Relaxed structures from a DFT study of C on La's site in La2O3 (P-3m1); on the O site with 4 La at 2.37 to 2.45 Å

They can include metastable forms, forms that only their symmetry keeps from distorting, and reference structures, such as a clean host or a free molecule. Many lattices were held, and may come from another functional. Learned potentials proposed many of the starting structures, and made any amorphous part.

A supercell with the defect (1 C, 47 La and 72 O atoms, charge +1), relaxed in r2SCAN:
120
Lattice="0 13.6321 0 11.8057 -6.816 0 0 -6.816 -12.254" pbc="T T T"
O 4.222 -6.974 -12.182
O 1.966 -3.02 -12.21
O 11.519 -0.159 -12.185
La 9.853 -7.959 -10.784
La 0.007 -4.539 -10.771
La 3.929 -4.544 -10.773
La 5.885 -1.142 -10.784
La 1.969 5.751 -10.82
La 5.913 -7.957 -10.73
La 7.853 -4.613 -10.746
La 11.767 -4.502 -10.74
La 1.969 -1.106 -10.727
La 9.829 -1.142 -10.731
La 7.89 2.202 -10.746
La 3.977 2.315 -10.739
O 7.922 -9.171 -10.198
O 1.967 -5.621 -10.15
O 7.817 -2.354 -10.202
O 1.969 1.254 -10.198
O 11.783 -9.081 -10.068
O 9.846 -5.691 -10.139
O 3.957 -2.268 -10.069
O 5.898 1.126 -10.136
O 0.032 4.534 -10.075
O 3.904 4.535 -10.073
O 5.897 -5.66 -10.043
O 9.846 1.157 -10.042
O 9.763 -7.977 -8.402
O 5.977 -1.162 -8.402
O 1.968 5.786 -8.397
O 11.804 -11.37 -8.28
O 5.946 -7.957 -8.265
O 3.938 -4.556 -8.279
O 7.861 -4.563 -8.303
O 11.8 -4.549 -8.26
O 9.795 -1.141 -8.266
O 3.943 2.266 -8.256
O 7.881 2.252 -8.301
O 1.969 -1.072 -8.221
La 11.751 -9.069 -7.665
La 9.819 -5.739 -7.654
La 3.992 -2.254 -7.665
La 7.866 -2.314 -7.653
La 5.926 1.076 -7.654
La 1.968 1.185 -7.655
La 7.877 4.504 -7.653
La 0.047 4.601 -7.673
La 3.889 4.602 -7.672
La 5.893 -5.683 -7.615
La 9.849 1.134 -7.616
La 1.968 7.99 -7.648
O 1.967 3.739 -6.253
O 11.493 -6.967 -6.21
O 4.25 -0.153 -6.208
O 7.943 -6.803 -6.063
O 9.857 -3.466 -6.082
O 5.891 -3.361 -6.111
O 1.968 -3.339 -6.105
O 7.799 0.01 -6.064
O 5.885 3.35 -6.079
O 9.851 3.458 -6.112
O 0.008 6.769 -6.097
O 3.926 6.766 -6.099
O 1.968 1.146 -5.101
La 11.782 -4.535 -4.809
La 1.969 -1.147 -4.823
La 3.96 2.281 -4.811
La 9.825 -7.951 -4.62
La 7.919 -4.575 -4.572
La 3.934 -4.491 -4.589
La 9.872 -1.158 -4.583
La 5.917 -1.134 -4.62
La 7.818 2.243 -4.574
La 1.969 5.696 -4.64
La 5.869 5.656 -4.582
La 0 9.141 -4.587
O 9.84 1.139 -3.956
O 1.967 8.015 -3.977
O 5.898 7.952 -3.956
O 7.921 -2.307 -3.941
O 0.106 -2.196 -3.874
O 3.83 -2.197 -3.875
O 0.007 4.426 -3.881
O 3.928 4.426 -3.881
O 7.82 4.51 -3.941
O 9.958 -5.623 -3.846
O 5.783 1.194 -3.846
O 1.975 -0.149 -2.325
C 1.972 1.154 -2.3
O 0.842 1.807 -2.314
O 3.102 1.811 -2.312
O 5.973 -1.172 -2.205
O 11.801 2.307 -2.161
O 9.768 5.644 -2.206
O 1.969 5.767 -2.24
O 3.94 9.124 -2.162
O 7.895 -4.579 -2.123
O 9.867 -1.142 -2.136
O 7.843 2.239 -2.123
O 5.872 5.67 -2.134
La 9.89 -5.763 -1.461
La 7.902 -2.299 -1.524
La 3.987 -2.204 -1.472
La 5.853 1.054 -1.461
La 9.85 1.142 -1.517
La 7.839 4.519 -1.523
La 0.099 4.565 -1.473
La 3.836 4.558 -1.475
La 11.756 4.612 -1.471
La 1.968 7.993 -1.531
La 5.888 7.955 -1.517
O 10.112 -3.559 -0.171
O 5.627 3.253 -0.172
O 1.968 10.561 -0.212
O 9.931 3.436 -0.052
O 0.018 6.755 -0.059
O 3.918 6.755 -0.057
O 5.809 10.249 -0.05
O 7.802 0.019 -0.008
O 7.939 6.833 -0.009
